Relaxed structures from a DFT study of Ge on N's site at the I2 stacking fault on (0001) in AlN (P63mc)

They can include metastable forms and reference structures, such as a clean host or a free molecule. Learned potentials proposed many of the starting structures, and made any amorphous part.

A guest at one site (Al120GeN119, charge -1), relaxed in r2SCAN:
240
Lattice="9.3213 -5.3817 0 0 10.7633 0 -1.5536 -0.8969 24.9637" pbc="T T T"
N 4.658 -2.691 1.836
N 7.767 -2.691 1.842
N -0.002 0 1.844
N 3.105 -0.001 1.841
N 6.212 -0.001 1.837
N 1.551 2.691 1.841
N 4.659 2.691 1.836
N 7.765 2.691 1.842
N -0.002 5.38 1.836
N 3.105 5.381 1.837
N 6.212 5.38 1.842
N 1.552 8.073 1.842
Al 6.21 -3.587 2.432
Al 1.552 -0.898 2.44
Al 4.661 -0.899 2.435
Al 7.766 -0.894 2.435
Al -0.002 1.794 2.44
Al 3.107 1.795 2.433
Al 6.209 1.792 2.435
Al 1.551 4.487 2.435
Al 4.656 4.483 2.435
Al 7.765 4.484 2.44
Al -0.002 7.172 2.432
Al 3.108 7.174 2.435
N 6.207 -3.585 4.317
N 1.553 -0.898 4.332
N 4.663 -0.9 4.323
N 7.766 -0.892 4.323
N -0.002 1.795 4.332
N 3.11 1.796 4.317
N 6.207 1.791 4.323
N 1.552 4.49 4.323
N 4.654 4.482 4.323
N 7.764 4.483 4.332
N -0.002 7.169 4.317
N 3.11 7.172 4.323
Al 4.657 -2.691 4.933
Al 7.756 -2.685 4.916
Al -0.002 0 4.931
Al 3.116 0.005 4.916
Al 6.212 0 4.934
Al 1.562 2.697 4.916
Al 4.66 2.691 4.934
Al 7.765 2.679 4.916
Al -0.002 5.38 4.933
Al 3.105 5.381 4.934
Al 6.202 5.387 4.916
Al 1.552 8.06 4.916
N 4.655 -2.689 6.824
N 7.747 -2.68 6.795
N -0.002 -0.001 6.831
N 3.124 0.01 6.795
N 6.212 0 6.823
N 1.571 2.702 6.795
N 4.663 2.693 6.824
N 7.766 2.668 6.795
N -0.002 5.376 6.824
N 3.105 5.381 6.823
N 6.193 5.392 6.795
N 1.552 8.05 6.795
Al 6.21 -3.587 7.428
Al 1.59 -0.92 7.365
Al 4.66 -0.896 7.434
Al 7.763 -0.897 7.434
Al -0.002 1.838 7.365
Al 3.107 1.795 7.429
Al 6.213 1.791 7.434
Al 1.554 4.485 7.434
Al 4.657 4.486 7.434
Al 7.727 4.462 7.365
Al -0.002 7.173 7.428
Al 3.104 7.173 7.434
N 1.616 -0.934 9.22
N -0.002 1.867 9.22
N 7.702 4.447 9.22
N 6.212 -3.588 9.323
N 4.663 -0.897 9.323
N 7.763 -0.894 9.323
N 3.105 1.793 9.324
N 6.21 1.79 9.323
N 1.554 4.488 9.323
N 4.654 4.485 9.323
N -0.002 7.175 9.323
N 3.107 7.171 9.323
Al -0.002 0 9.598
Al 4.655 -2.689 9.931
Al 7.767 -2.697 9.939
Al 3.1 0.001 9.939
Al 6.212 -0.001 9.931
Al 1.55 2.685 9.939
Al 4.662 2.692 9.931
Al 7.77 2.694 9.939
Al -0.002 5.377 9.931
Al 3.105 5.381 9.931
Al 6.218 5.383 9.939
Al 1.547 8.076 9.939
N 4.631 -2.675 11.843
Ge -0.002 -0.001 11.828
N 6.212 -0.001 11.837
N 4.687 2.707 11.843
N -0.002 5.349 11.843
N 3.105 5.381 11.837
N 7.69 -2.595 11.851
N 3.227 0.017 11.851
N 7.72 2.576 11.851
N 1.627 2.787 11.851
N 6.09 5.398 11.851
N 1.597 7.958 11.851
Al 3.073 -1.776 12.451
Al 6.154 -1.753 12.456
Al 7.759 0.825 12.456
Al 4.724 0.926 12.456
Al -0.002 3.55 12.451
Al 3.163 3.629 12.456
Al 6.244 3.606 12.451
Al 1.559 6.207 12.456
Al 4.593 6.307 12.456
Al 7.523 -4.345 12.56
Al 1.795 1.037 12.56
Al -0.002 8.688 12.56
N 3.093 -1.787 14.368
N 6.182 -1.783 14.378
N 4.684 0.917 14.378
N 7.771 0.865 14.378
N -0.002 3.573 14.368
N 3.135 3.599 14.378
N 6.224 3.594 14.368
N 1.547 6.247 14.378
N 4.634 6.298 14.378
N 7.69 -4.441 14.48
N 1.628 0.94 14.48
N -0.002 8.881 14.48
Al 6.158 -3.557 15.029
Al 1.541 -0.891 14.957
Al 4.641 -0.878 14.973
Al 7.758 -0.923 14.973
Al -0.002 1.781 14.957
Al 3.16 1.825 15.029
Al 6.238 1.799 14.973
Al 1.559 4.459 14.973
Al 4.677 4.504 14.973
Al 7.777 4.491 14.957
Al -0.002 7.112 15.029
Al 3.079 7.181 14.973
N 6.184 -3.572 16.915
N 1.552 -0.897 16.874
N 4.652 -0.888 16.877
N 7.761 -0.908 16.877
N -0.002 1.794 16.875
N 3.133 1.81 16.915
N 6.224 1.795 16.877
N 1.556 4.474 16.877
N 4.666 4.494 16.877
N 7.766 4.484 16.874
N -0.002 7.143 16.915
N 3.093 7.176 16.877
Al 7.76 -4.482 17.442
Al 1.557 0.9 17.442
Al -0.002 8.962 17.442
Al 3.098 -1.79 17.458
Al 6.202 -1.784 17.474
Al 4.673 0.901 17.474
Al 7.762 0.882 17.474
Al -0.002 3.579 17.458
Al 3.116 3.597 17.474
Al 6.22 3.592 17.458
Al 1.555 6.264 17.474
Al 4.645 6.282 17.474
N 7.764 -4.484 19.351
N 3.106 -1.795 19.359
N 6.21 -1.789 19.369
N 1.553 0.898 19.351
N 4.665 0.896 19.369
N 7.762 0.892 19.369
N -0.002 3.588 19.359
N 3.107 3.593 19.369
N 6.211 3.587 19.359
N 1.555 6.274 19.369
N 4.653 6.277 19.369
N -0.002 8.967 19.351
Al 6.213 -3.589 19.939
Al 1.549 -0.896 19.934
Al -0.002 1.791 19.934
Al 3.105 1.793 19.939
Al 7.768 4.486 19.935
Al -0.002 7.176 19.939
Al 4.656 -0.897 19.95
Al 7.766 -0.9 19.951
Al 6.214 1.795 19.951
Al 1.551 4.482 19.95
Al 4.661 4.485 19.951
Al 3.104 7.177 19.951
N 6.212 -3.589 21.838
N 1.551 -0.897 21.835
N 4.657 -0.897 21.844
N 7.766 -0.898 21.845
N -0.002 1.792 21.835
N 3.105 1.793 21.838
N 6.213 1.795 21.845
N 1.551 4.483 21.844
N 4.66 4.484 21.845
N 7.766 4.485 21.835
N -0.002 7.176 21.838
N 3.105 7.176 21.845
Al 7.766 -4.486 22.424
Al 3.102 -1.793 22.428
Al 6.212 -1.796 22.427
Al 1.551 0.896 22.424
Al 4.658 0.898 22.427
Al 7.767 0.897 22.429
Al -0.002 3.584 22.428
Al 3.106 3.586 22.427
Al 6.215 3.589 22.43
Al 1.55 6.278 22.427
Al 4.66 6.279 22.429
Al -0.002 8.97 22.424
N 7.766 -4.486 24.32
N 3.104 -1.793 24.321
N 6.212 -1.795 24.321
N 1.551 0.896 24.319
N 4.659 0.897 24.321
N 7.766 0.897 24.322
N -0.002 3.585 24.321
N 3.106 3.587 24.321
N 6.214 3.588 24.323
N 1.55 6.278 24.321
N 4.659 6.278 24.322
N -0.002 8.969 24.32
Al 6.213 -3.588 24.914
Al 1.551 -0.897 24.913
Al 4.658 -0.897 24.911
Al 7.766 -0.898 24.91
Al -0.002 1.793 24.913
Al 3.105 1.793 24.91
Al 6.212 1.794 24.914
Al 1.551 4.484 24.911
Al 4.659 4.484 24.914
Al 7.767 4.485 24.915
Al -0.002 7.176 24.914
Al 3.104 7.176 24.91

A guest at one site (Al120GeN119, charge -1), relaxed in r2SCAN:
240
Lattice="9.3213 -5.3817 0 0 10.7633 0 -1.5536 -0.8969 24.9637" pbc="T T T"
N 4.662 -2.689 1.858
N 7.77 -2.692 1.858
N 0.001 0 1.858
N 3.108 0.001 1.858
N 6.214 0 1.856
N 1.555 2.691 1.858
N 4.66 2.69 1.855
N 7.767 2.69 1.858
N 0.002 5.381 1.858
N 3.107 5.381 1.856
N 6.214 5.381 1.858
N 1.554 8.074 1.858
Al 6.215 -3.588 2.448
Al 7.768 -0.897 2.447
Al 6.213 1.794 2.448
Al 4.66 4.484 2.448
Al 7.768 4.484 2.449
Al 0 7.176 2.448
Al 3.108 7.176 2.447
Al 1.554 -0.896 2.451
Al 4.662 -0.896 2.45
Al 0.001 1.794 2.451
Al 3.108 1.794 2.451
Al 1.555 4.485 2.45
N 6.215 -3.588 4.339
N 1.554 -0.897 4.343
N 4.663 -0.898 4.343
N 7.768 -0.897 4.338
N 0 1.794 4.343
N 3.108 1.794 4.343
N 6.214 1.794 4.339
N 1.554 4.487 4.343
N 4.66 4.484 4.339
N 7.767 4.484 4.342
N 0 7.176 4.339
N 3.108 7.176 4.338
Al 4.662 -2.694 4.937
Al 7.766 -2.689 4.937
Al -0.001 -0.001 4.936
Al 3.109 -0.001 4.937
Al 6.218 0.001 4.937
Al 1.554 2.693 4.937
Al 4.664 2.692 4.938
Al 7.768 2.688 4.937
Al -0.002 5.384 4.937
Al 3.11 5.384 4.937
Al 6.212 5.383 4.937
Al 1.554 8.07 4.937
N 4.663 -2.697 6.825
N 7.764 -2.688 6.826
N -0.004 -0.002 6.826
N 3.112 -0.002 6.826
N 6.221 0.002 6.825
N 1.554 2.696 6.826
N 4.665 2.693 6.827
N 7.766 2.685 6.825
N -0.004 5.386 6.825
N 3.112 5.386 6.825
N 6.208 5.383 6.825
N 1.554 8.068 6.826
Al 6.215 -3.59 7.436
Al 1.554 -0.902 7.418
Al 4.673 -0.904 7.415
Al 7.77 -0.896 7.436
Al -0.004 1.796 7.418
Al 3.112 1.796 7.418
Al 6.214 1.792 7.437
Al 1.554 4.499 7.415
Al 4.659 4.485 7.437
Al 7.756 4.478 7.415
Al -0.001 7.177 7.436
Al 3.109 7.177 7.436
N 6.22 -3.594 9.328
N 1.554 -0.9 9.301
N 4.688 -0.913 9.292
N 7.776 -0.899 9.328
N -0.002 1.795 9.301
N 3.11 1.795 9.301
N 6.21 1.788 9.328
N 1.554 4.516 9.292
N 4.654 4.483 9.328
N 7.741 4.469 9.292
N -0.002 7.183 9.328
N 3.11 7.183 9.328
Al 4.669 -2.691 9.935
Al 7.774 -2.694 9.938
Al -0.03 -0.017 9.865
Al 3.138 -0.017 9.865
Al 6.219 -0.006 9.935
Al 1.554 2.725 9.865
Al 4.655 2.688 9.938
Al 7.761 2.691 9.935
Al 0.004 5.389 9.935
Al 3.104 5.388 9.935
Al 6.211 5.375 9.935
Al 1.554 8.079 9.938
N -0.054 -0.031 11.733
N 3.162 -0.031 11.733
N 1.554 2.753 11.733
N 4.668 -2.692 11.836
N 7.771 -2.692 11.844
N 6.219 -0.006 11.836
N 4.658 2.689 11.844
N 7.761 2.69 11.836
N 0.003 5.389 11.836
N 3.105 5.389 11.836
N 6.21 5.376 11.836
N 1.554 8.076 11.844
Al 1.554 0.897 12.166
Al 7.773 -4.487 12.459
Al 3.107 -1.788 12.459
Al 6.215 -1.794 12.463
Al 4.656 0.894 12.459
Al 7.768 0.897 12.45
Al 0.005 3.585 12.459
Al 3.103 3.585 12.459
Al 6.214 3.587 12.463
Al 1.554 6.279 12.463
Al 4.661 6.279 12.45
Al 0.001 8.975 12.459
N 7.644 -4.475 14.371
N 3.161 -1.906 14.371
N 6.192 -1.781 14.377
Ge 1.554 0.897 14.383
N 4.785 0.907 14.371
N 7.768 0.897 14.353
N 6.237 3.601 14.377
N -0.07 3.69 14.371
N 3.178 3.69 14.371
N 1.554 6.252 14.377
N 4.661 6.279 14.353
N -0.053 8.857 14.371
Al 6.148 -3.566 14.981
Al 4.632 -0.88 14.985
Al 7.716 -0.85 14.981
Al 6.282 1.816 14.981
Al 1.554 4.451 14.985
Al 4.713 4.532 14.981
Al 7.797 4.501 14.985
Al -0.014 7.107 14.981
Al 3.122 7.107 14.981
Al 1.554 -1.196 15.065
Al -0.258 1.943 15.065
Al 3.366 1.943 15.065
N 6.191 -3.579 16.889
N 4.653 -0.892 16.894
N 7.749 -0.881 16.889
N 6.238 1.803 16.889
N 1.554 4.475 16.894
N 4.681 4.501 16.889
N 7.776 4.489 16.894
N -0.004 7.151 16.889
N 3.112 7.151 16.889
N 1.554 -1.004 16.963
N -0.092 1.847 16.963
N 3.2 1.847 16.964
Al 1.554 0.897 17.28
Al 7.735 -4.485 17.506
Al 3.125 -1.822 17.506
Al 6.208 -1.79 17.477
Al 4.694 0.897 17.506
Al 7.768 0.897 17.49
Al -0.016 3.617 17.506
Al 3.124 3.617 17.506
Al 6.222 3.592 17.477
Al 1.554 6.271 17.477
Al 4.661 6.279 17.49
Al -0.017 8.941 17.506
N 1.554 0.897 19.297
N 7.75 -4.494 19.398
N 3.125 -1.805 19.398
N 6.218 -1.796 19.38
N 4.679 0.888 19.398
N 7.768 0.897 19.388
N -0.001 3.608 19.398
N 3.109 3.608 19.398
N 6.211 3.586 19.38
N 1.554 6.283 19.38
N 4.661 6.279 19.388
N -0.017 8.958 19.398
Al 1.554 -0.883 19.917
Al 0.012 1.787 19.917
Al 3.096 1.787 19.917
Al 6.211 -3.585 19.974
Al 4.668 -0.901 19.975
Al 7.765 -0.895 19.974
Al 6.218 1.796 19.974
Al 1.554 4.493 19.975
Al 4.665 4.486 19.974
Al 7.761 4.481 19.975
Al 0.001 7.172 19.974
Al 3.107 7.172 19.974
N 1.554 -0.893 21.836
N 0.003 1.792 21.836
N 3.105 1.792 21.836
N 6.212 -3.585 21.869
N 4.664 -0.898 21.869
N 7.765 -0.896 21.869
N 6.217 1.797 21.869
N 1.554 4.488 21.869
N 4.665 4.486 21.869
N 7.766 4.483 21.869
N 0.002 7.172 21.869
N 3.106 7.172 21.869
Al 7.774 -4.482 22.436
Al 3.102 -1.791 22.436
Al 1.554 0.897 22.427
Al 4.656 0.9 22.436
Al 0.001 3.582 22.436
Al 3.108 3.582 22.436
Al 0.006 8.973 22.436
Al 6.214 -1.793 22.454
Al 7.768 0.897 22.452
Al 6.216 3.589 22.454
Al 1.554 6.277 22.454
Al 4.661 6.279 22.452
N 7.771 -4.483 24.337
N 3.105 -1.793 24.336
N 6.214 -1.794 24.347
N 1.554 0.897 24.33
N 4.659 0.899 24.336
N 7.768 0.897 24.346
N 0 3.585 24.336
N 3.108 3.585 24.336
N 6.215 3.588 24.347
N 1.554 6.278 24.347
N 4.661 6.279 24.346
N 0.003 8.971 24.337
Al 3.107 -3.585 24.928
Al 6.217 -3.589 24.929
Al -1.551 -0.895 24.926
Al 1.554 -0.895 24.925
Al 4.659 -0.896 24.925
Al 0.002 1.793 24.925
Al 3.106 1.793 24.924
Al 6.213 1.793 24.928
Al -1.551 4.483 24.928
Al 1.554 4.482 24.925
Al 4.659 4.483 24.928
Al 0.001 7.178 24.929

A guest at one site (Al120GeN119, charge -1), relaxed in r2SCAN:
240
Lattice="9.3213 -5.3817 0 0 10.7633 0 -1.5536 -0.8969 24.9637" pbc="T T T"
N 4.658 -2.699 1.83
N 7.76 -2.688 1.83
N -0.007 -0.004 1.822
N 3.105 -0.005 1.836
N 6.217 -0.004 1.822
N 1.548 2.691 1.836
N 4.662 2.691 1.836
N 7.771 2.693 1.83
N -0.008 5.383 1.83
N 3.105 5.386 1.822
N 6.218 5.383 1.83
N 1.552 8.065 1.83
Al 6.212 -3.589 2.441
Al 1.541 -0.905 2.421
Al 4.669 -0.905 2.421
Al 7.765 -0.898 2.441
Al -0.013 1.787 2.421
Al 3.105 1.793 2.429
Al 6.223 1.787 2.421
Al 1.55 4.496 2.422
Al 4.659 4.496 2.421
Al 7.766 4.484 2.442
Al -0.002 7.174 2.441
Al 3.105 7.173 2.441
N 6.212 -3.589 4.329
N 1.532 -0.911 4.299
N 4.678 -0.912 4.299
N 7.764 -0.898 4.332
N -0.023 1.783 4.299
N 3.105 1.793 4.322
N 6.233 1.783 4.299
N 1.55 4.507 4.299
N 4.66 4.507 4.299
N 7.767 4.484 4.332
N -0.002 7.174 4.329
N 3.105 7.173 4.332
Al 4.659 -2.695 4.939
Al 7.763 -2.691 4.939
Al 0.002 0.001 4.939
Al 3.105 -0.042 4.861
Al 6.208 0.001 4.939
Al 1.516 2.71 4.861
Al 4.694 2.71 4.861
Al 7.769 2.69 4.939
Al -0.004 5.383 4.939
Al 3.105 5.376 4.939
Al 6.214 5.383 4.939
Al 1.551 8.068 4.939
N 3.105 -0.07 6.71
N 1.492 2.724 6.71
N 4.718 2.724 6.71
N 4.656 -2.705 6.827
N 7.756 -2.683 6.827
N 0.017 0.01 6.84
N 6.193 0.01 6.84
N 7.776 2.698 6.827
N -0.015 5.384 6.827
N 3.105 5.358 6.84
N 6.225 5.384 6.827
N 1.554 8.058 6.827
Al 3.105 1.793 7.113
Al 6.212 -3.589 7.435
Al 1.575 -0.902 7.442
Al 4.635 -0.902 7.442
Al 7.75 -0.889 7.437
Al 0.006 1.815 7.442
Al 6.204 1.815 7.442
Al 1.536 4.465 7.442
Al 4.674 4.465 7.442
Al 7.781 4.493 7.437
Al -0.002 7.174 7.435
Al 3.105 7.156 7.437
N 6.212 -3.589 9.331
N 1.524 -1.018 9.342
N 4.687 -1.018 9.342
N 7.724 -0.874 9.337
N -0.119 1.828 9.342
Ge 3.105 1.793 9.347
N 6.33 1.828 9.342
N 7.807 4.508 9.337
N 1.462 4.567 9.342
N 4.748 4.567 9.342
N 3.105 7.126 9.337
N -0.002 7.174 9.331
Al 4.66 -2.769 9.939
Al 7.698 -2.655 9.939
Al 0.049 0.028 9.921
Al 6.161 0.028 9.921
Al 7.833 2.727 9.939
Al 3.105 5.321 9.921
Al -0.068 5.42 9.939
Al 6.278 5.42 9.939
Al 1.55 7.994 9.939
Al 3.105 -0.282 10.07
Al 1.309 2.83 10.07
Al 4.901 2.83 10.07
N 0.017 0.01 11.845
N 6.193 0.01 11.845
N 3.105 5.358 11.845
N 4.652 -2.726 11.862
N 7.739 -2.669 11.862
N 7.792 2.712 11.862
N -0.035 5.392 11.862
N 6.245 5.392 11.862
N 1.558 8.037 11.862
N 3.105 -0.093 11.979
N 1.472 2.735 11.979
N 4.738 2.735 11.979
Al 7.788 -4.467 12.452
Al 3.105 -1.863 12.522
Al 6.184 -1.785 12.452
Al 1.563 0.902 12.454
Al 4.647 0.902 12.454
Al 7.743 0.915 12.452
Al -0.061 3.62 12.522
Al 3.105 3.573 12.454
Al 6.27 3.62 12.522
Al 1.546 6.248 12.452
Al 4.664 6.248 12.452
Al 0.026 8.978 12.452
N 7.776 -4.477 14.37
N 3.105 -1.829 14.419
N 6.199 -1.791 14.37
N 1.552 0.896 14.386
N 4.658 0.896 14.387
N 7.755 0.904 14.37
N -0.031 3.603 14.419
N 3.105 3.586 14.387
N 6.241 3.603 14.419
N 1.549 6.264 14.37
N 4.661 6.264 14.37
N 0.01 8.973 14.37
Al 6.212 -3.589 14.962
Al 1.559 -0.897 14.976
Al 4.651 -0.897 14.976
Al 7.742 -0.885 14.986
Al 0.003 1.799 14.976
Al 3.105 1.793 14.975
Al 6.207 1.799 14.976
Al 1.548 4.476 14.976
Al 4.662 4.476 14.976
Al 7.789 4.497 14.986
Al 3.105 7.147 14.986
Al -0.002 7.174 14.962
N 6.212 -3.589 16.864
N 1.553 -0.899 16.875
N 4.657 -0.899 16.875
N 7.755 -0.892 16.879
N -0.002 1.794 16.875
N 3.105 1.793 16.875
N 6.212 1.794 16.875
N 1.55 4.483 16.875
N 4.66 4.483 16.875
N 7.776 4.49 16.879
N -0.002 7.174 16.864
N 3.105 7.163 16.879
Al 7.767 -4.481 17.457
Al 3.105 -1.8 17.451
Al 6.207 -1.796 17.457
Al 1.552 0.896 17.455
Al 4.658 0.896 17.455
Al 7.764 0.9 17.457
Al -0.007 3.589 17.451
Al 3.105 3.586 17.455
Al 6.217 3.589 17.451
Al 1.548 6.274 17.457
Al 4.662 6.274 17.457
Al 0.003 8.967 17.457
N 3.105 -1.796 19.348
N -0.004 3.587 19.348
N 6.214 3.588 19.348
N 7.765 -4.484 19.352
N 6.21 -1.796 19.352
N 1.551 0.896 19.352
N 4.658 0.896 19.351
N 7.766 0.898 19.351
N 3.105 3.587 19.351
N 1.549 6.277 19.352
N 4.66 6.277 19.351
N -0.001 8.967 19.352
Al 6.212 -3.589 19.94
Al 1.552 -0.898 19.938
Al 4.657 -0.898 19.937
Al 7.765 -0.898 19.935
Al -0.002 1.794 19.938
Al 3.105 1.793 19.937
Al 6.212 1.794 19.936
Al 1.55 4.482 19.937
Al 4.659 4.483 19.936
Al 7.767 4.484 19.937
Al -0.002 7.175 19.94
Al 3.105 7.174 19.935
N 6.212 -3.589 21.83
N 1.552 -0.898 21.831
N 4.658 -0.898 21.83
N 7.766 -0.898 21.828
N -0.002 1.793 21.831
N 3.105 1.793 21.831
N 6.212 1.793 21.828
N 1.551 4.483 21.83
N 4.658 4.483 21.828
N 7.766 4.484 21.83
N -0.003 7.175 21.83
N 3.105 7.174 21.828
Al 7.766 -4.485 22.422
Al 3.105 -1.796 22.422
Al 6.212 -1.795 22.419
Al 1.551 0.896 22.423
Al 4.659 0.896 22.421
Al 7.765 0.896 22.42
Al -0.003 3.587 22.422
Al 3.105 3.587 22.421
Al 6.212 3.586 22.419
Al 1.552 6.278 22.419
Al 4.658 6.277 22.42
Al -0.002 8.968 22.422
N 7.765 -4.485 24.313
N 3.105 -1.797 24.312
N 6.213 -1.795 24.306
N 1.551 0.896 24.315
N 4.659 0.897 24.312
N 7.765 0.896 24.308
N -0.004 3.587 24.312
N 3.106 3.587 24.312
N 6.211 3.586 24.306
N 1.551 6.278 24.306
N 4.658 6.277 24.308
N -0.002 8.967 24.313
Al 6.209 -3.587 24.907
Al 1.551 -0.9 24.91
Al 4.661 -0.899 24.903
Al 7.762 -0.897 24.907
Al -0.003 1.794 24.909
Al 3.106 1.793 24.909
Al 6.215 1.795 24.907
Al 1.551 4.486 24.903
Al 4.662 4.485 24.907
Al 7.763 4.482 24.903
Al -0.002 7.171 24.907
Al 3.105 7.171 24.907

A guest at one site (Al120GeN119, charge -1), relaxed in r2SCAN:
240
Lattice="9.3213 -5.3817 0 0 10.7633 0 -1.5536 -0.8969 24.9637" pbc="T T T"
N 4.662 -2.69 1.876
N 7.769 -2.691 1.875
N 0.001 0 1.876
N 3.108 0.003 1.866
N 6.216 0.003 1.865
N 1.556 2.69 1.866
N 4.662 2.691 1.859
N 7.767 2.69 1.865
N 0.001 5.382 1.876
N 3.111 5.381 1.865
N 6.213 5.381 1.865
N 1.555 8.073 1.875
Al 6.215 -3.59 2.457
Al 1.556 -0.896 2.458
Al 4.662 -0.894 2.454
Al 7.767 -0.896 2.458
Al 0.003 1.795 2.458
Al 3.11 1.795 2.453
Al 6.214 1.795 2.453
Al 1.557 4.484 2.454
Al 4.662 4.483 2.453
Al 7.766 4.483 2.454
Al -0.001 7.177 2.457
Al 3.108 7.174 2.458
N 6.215 -3.589 4.349
N 4.663 -0.896 4.349
N 3.109 1.795 4.348
N 6.215 1.794 4.348
N 1.556 4.485 4.349
N 4.662 4.485 4.348
N 7.767 4.484 4.348
N 0 7.177 4.349
N 1.555 -0.896 4.351
N 7.768 -0.897 4.351
N 0.001 1.794 4.351
N 3.108 7.176 4.351
Al 4.663 -2.691 4.94
Al 7.768 -2.691 4.941
Al 0 -0.001 4.941
Al 3.109 0 4.94
Al 6.216 0.001 4.942
Al 1.555 2.692 4.94
Al 4.663 2.692 4.94
Al 7.769 2.691 4.941
Al 0.001 5.383 4.94
Al 3.109 5.382 4.942
Al 6.215 5.382 4.941
Al 1.554 8.072 4.941
N 4.664 -2.691 6.831
N 7.767 -2.692 6.832
N -0.002 -0.002 6.832
N 3.108 -0.001 6.831
N 6.218 -0.001 6.833
N 1.553 2.692 6.831
N 4.664 2.692 6.83
N 7.77 2.69 6.832
N 0.002 5.384 6.831
N 3.109 5.385 6.833
N 6.215 5.384 6.832
N 1.552 8.072 6.832
Al 6.215 -3.587 7.436
Al 1.553 -0.898 7.425
Al 4.664 -0.898 7.426
Al 7.774 -0.899 7.428
Al -0.001 1.793 7.425
Al 3.108 1.794 7.421
Al 6.218 1.793 7.426
Al 1.554 4.488 7.426
Al 4.662 4.488 7.426
Al 7.764 4.482 7.429
Al 0.001 7.176 7.436
Al 3.108 7.182 7.428
N 6.215 -3.588 9.33
N 1.55 -0.897 9.312
N 4.667 -0.897 9.312
N 7.782 -0.904 9.316
N -0.002 1.79 9.312
N 3.108 1.794 9.306
N 6.218 1.79 9.313
N 1.557 4.49 9.312
N 4.66 4.49 9.313
N 7.756 4.478 9.316
N 0.001 7.176 9.33
N 3.108 7.191 9.316
Al 4.662 -2.685 9.931
Al 7.774 -2.694 9.931
Al -0.012 -0.007 9.903
Al 3.108 -0.002 9.901
Al 6.229 -0.007 9.904
Al 1.552 2.693 9.901
Al 4.664 2.692 9.901
Al 7.764 2.688 9.931
Al 0.007 5.38 9.931
Al 3.108 5.398 9.904
Al 6.21 5.38 9.931
Al 1.554 8.079 9.931
N 4.663 -2.679 11.835
N 7.778 -2.697 11.834
N -0.027 -0.016 11.791
N 3.108 -0.001 11.793
N 6.244 -0.016 11.791
N 1.554 2.692 11.793
N 4.663 2.692 11.793
N 7.76 2.684 11.835
N 0.012 5.378 11.835
N 3.108 5.415 11.791
N 6.205 5.378 11.835
N 1.553 8.084 11.834
Al 7.764 -4.494 12.448
Al 6.227 -1.793 12.448
Al 1.526 0.881 12.37
Al 4.691 0.881 12.37
Al 7.774 0.888 12.448
Al 3.108 3.621 12.37
Al 1.561 6.288 12.448
Al 4.656 6.288 12.448
Al -0.01 8.97 12.448
Al 3.108 -1.779 12.454
Al 0.014 3.581 12.454
Al 6.203 3.581 12.454
N 1.503 0.867 14.231
N 4.714 0.867 14.231
N 3.108 3.648 14.231
N 7.76 -4.498 14.349
N 6.232 -1.795 14.349
N 7.778 0.883 14.349
N 1.562 6.294 14.349
N 4.655 6.294 14.349
N -0.015 8.969 14.349
N 3.108 -1.771 14.365
N 0.021 3.577 14.365
N 6.196 3.577 14.365
Al 3.108 1.794 14.68
Al 6.215 -3.587 14.962
Al 1.54 -0.879 14.969
Al 4.676 -0.879 14.969
Al 7.787 -0.907 14.976
Al 0.009 1.773 14.969
Al 6.208 1.773 14.969
Al 1.577 4.489 14.969
Al 4.64 4.489 14.969
Al 7.751 4.475 14.976
Al 0.001 7.176 14.962
Al 3.108 7.197 14.976
N 6.215 -3.587 16.855
N 1.469 -0.985 16.871
N 4.747 -0.985 16.871
N 7.806 -0.918 16.878
N -0.118 1.765 16.871
Ge 3.108 1.794 16.9
N 6.335 1.765 16.871
N 7.732 4.464 16.878
N 1.521 4.603 16.871
N 4.696 4.603 16.871
N 0.001 7.176 16.855
N 3.108 7.219 16.878
Al 7.699 -4.514 17.472
Al 6.276 -1.839 17.472
Al 3.108 -1.738 17.465
Al 7.839 0.867 17.472
Al 0.049 3.561 17.465
Al 6.168 3.561 17.465
Al 1.546 6.354 17.472
Al 4.671 6.354 17.472
Al -0.059 8.924 17.472
Al 1.3 0.75 17.582
Al 4.917 0.75 17.582
Al 3.108 3.882 17.582
N 7.745 -4.495 19.381
N 3.108 -1.779 19.38
N 6.236 -1.81 19.381
N 7.793 0.887 19.381
N 0.014 3.581 19.38
N 6.203 3.581 19.38
N 1.551 6.305 19.381
N 4.665 6.305 19.381
N -0.02 8.954 19.381
N 1.462 0.844 19.473
N 4.754 0.844 19.473
N 3.108 3.695 19.473
Al 3.108 1.794 19.792
Al 6.215 -3.587 19.982
Al 1.538 -0.929 20.003
Al 4.679 -0.929 20.003
Al 7.779 -0.903 19.967
Al -0.035 1.796 20.003
Al 6.252 1.796 20.003
Al 1.535 4.516 20.003
Al 4.681 4.516 20.003
Al 7.759 4.479 19.967
Al 0.001 7.176 19.982
Al 3.108 7.188 19.967
N 3.108 1.794 21.798
N 6.215 -3.587 21.88
N 1.553 -0.919 21.894
N 4.663 -0.919 21.893
N 7.767 -0.895 21.871
N -0.019 1.804 21.894
N 6.235 1.804 21.894
N 1.536 4.497 21.893
N 4.68 4.497 21.894
N 7.771 4.487 21.871
N 0.001 7.176 21.88
N 3.108 7.173 21.871
Al 1.565 0.903 22.412
Al 4.651 0.903 22.412
Al 3.108 3.576 22.412
Al 7.765 -4.487 22.467
Al 3.108 -1.802 22.47
Al 6.22 -1.796 22.467
Al 7.773 0.894 22.467
Al -0.006 3.592 22.47
Al 6.223 3.593 22.47
Al 1.555 6.284 22.467
Al 4.661 6.284 22.467
Al -0.004 8.967 22.467
N 1.557 0.899 24.33
N 4.659 0.899 24.33
N 3.108 3.585 24.33
N 7.766 -4.488 24.362
N 3.108 -1.796 24.363
N 6.22 -1.795 24.362
N 7.772 0.894 24.362
N -0.001 3.59 24.363
N 6.218 3.59 24.363
N 1.556 6.283 24.362
N 4.66 6.283 24.362
N -0.003 8.969 24.362
Al 3.108 -3.586 24.948
Al 6.215 -3.587 24.946
Al 1.554 -0.891 24.93
Al 4.662 -0.891 24.929
Al 0.006 1.791 24.93
Al 3.108 1.794 24.92
Al 6.21 1.791 24.929
Al -1.551 4.484 24.948
Al 1.56 4.483 24.929
Al 4.657 4.482 24.929
Al 7.768 4.484 24.948
Al 0.001 7.176 24.946
